Relaxed structures: Fm-3m Au(111) on C2/c Nb2O5(100)

4 cells of Au(111) on 1 of Nb2O5(100), with [1-21] along [010]; the film is strained by −3.3% and −4.6% in the plane and +5.3% along its normal. The learned potential PET-MAD placed the film on the substrate, for up to three pairs of terminations. DFT then relaxed up to 6 Å on each side of the interface, with the rest of the substrate held and the rest of the film rigid, and the same atoms of each slab alone.

The interface (Au20Nb12O30), relaxed in r2SCAN+rVV10:
62
Lattice="4.868 0 0 0 5.5447 0 0 0 43.2" pbc="T T F"
O 4.728 2.349 6.532
O 0.142 5.122 6.535
Nb 3.782 0.767 7.333
O 2.331 2.125 7.317
Nb 1.077 3.539 7.332
O 2.537 4.896 7.314
O 4.353 0.87 9.124
O 0.513 3.641 9.124
O 2.152 0.005 10.46
O 2.714 2.777 10.46
Nb 3.685 1.32 10.861
Nb 1.184 4.093 10.862
O 0.352 2.2 11.667
O 4.516 4.972 11.667
O 2.786 1.142 12.759
O 2.082 3.915 12.759
Nb 1.259 2.033 13.574
Nb 3.609 4.805 13.574
O 0.276 0.571 13.956
O 4.592 3.344 13.956
O 1.948 2.5 15.296
O 2.92 5.272 15.296
O 4.592 1.657 16.635
O 0.276 4.429 16.635
Nb 3.609 0.195 17.017
Nb 1.259 2.967 17.017
O 2.082 1.086 17.833
O 2.786 3.858 17.833
O 4.516 0.03 18.929
O 0.352 2.802 18.928
Nb 1.18 0.922 19.738
Nb 3.688 3.694 19.738
O 2.714 2.229 20.131
O 2.155 5.002 20.131
O 0.513 1.369 21.471
O 4.359 4.141 21.47
O 2.601 0.219 23.188
O 2.276 2.99 23.187
Nb 1.109 1.519 23.259
Nb 3.764 4.292 23.258
O 4.663 2.642 24.019
O 0.215 5.413 24.017
Au 2.421 1.302 26.512
Au 2.45 4.074 26.513
Au 0.007 2.686 26.584
Au 4.865 5.457 26.584
Au 4.098 1.285 29.064
Au 1.664 2.672 29.061
Au 4.1 4.058 29.067
Au 1.665 5.444 29.067
Au 0.908 1.277 31.523
Au 3.342 2.663 31.523
Au 0.908 4.049 31.523
Au 3.342 5.435 31.523
Au 2.532 1.27 34.035
Au 0.098 2.657 34.035
Au 2.532 4.043 34.035
Au 0.098 5.429 34.035
Au 4.156 1.271 36.611
Au 1.722 2.657 36.611
Au 4.156 4.044 36.611
Au 1.722 5.43 36.611

The strained slab of Fm-3m Au(111) alone (Au20), relaxed in r2SCAN+rVV10:
20
Lattice="4.868 0 0 0 5.5447 0 0 0 24" pbc="T T F"
Au 2.422 1.278 6.99
Au 4.856 2.665 6.989
Au 2.422 4.051 6.989
Au 4.856 5.437 6.99
Au 4.058 1.275 9.543
Au 1.624 2.661 9.542
Au 4.058 4.048 9.542
Au 1.624 5.434 9.543
Au 0.84 1.267 12.006
Au 3.274 2.654 12.006
Au 0.84 4.04 12.006
Au 3.274 5.426 12.006
Au 2.464 1.261 14.518
Au 0.03 2.647 14.518
Au 2.464 4.033 14.518
Au 0.03 5.419 14.518
Au 4.088 1.262 17.094
Au 1.654 2.648 17.094
Au 4.088 4.034 17.094
Au 1.654 5.42 17.094
